Relaxed crystal structures

Zr3Ni4Sb4 (P-43m), relaxed in r2SCAN:
{"group": "P-43m", "cell": {"a": 6.057}, "sites": [["Zr", "3c", 0, 0.5, 0.5], ["Ni", "4e", 0.2571, 0.2571, 0.2571], ["Sb", "3d", 0.5, 0, 0], ["Sb", "1b", 0.5, 0.5, 0.5]]}

Zr3Ni4Sb2As2 (I-42m), relaxed in r2SCAN:
{"group": "I-42m", "cell": {"a": 5.996, "c": 11.486}, "sites": [["Zr", "2b", 0, 0, 0.5], ["Zr", "4d", 0, 0.5, 0.25], ["Ni", "8i", 0.2567, 0.2567, 0.1225], ["As", "4c", 0, 0.5, 0], ["Sb", "4e", 0, 0, 0.2348]]}

MgZrNi2Sb2 (I-42d), relaxed in r2SCAN:
{"group": "I-42d", "cell": {"a": 6.079, "c": 12.155}, "sites": [["Zr", "4a", 0, 0, 0], ["Mg", "4b", 0, 0, 0.5], ["Ni", "8d", 0.239, 0.25, 0.125], ["Sb", "8c", 0, 0, 0.2543]]}
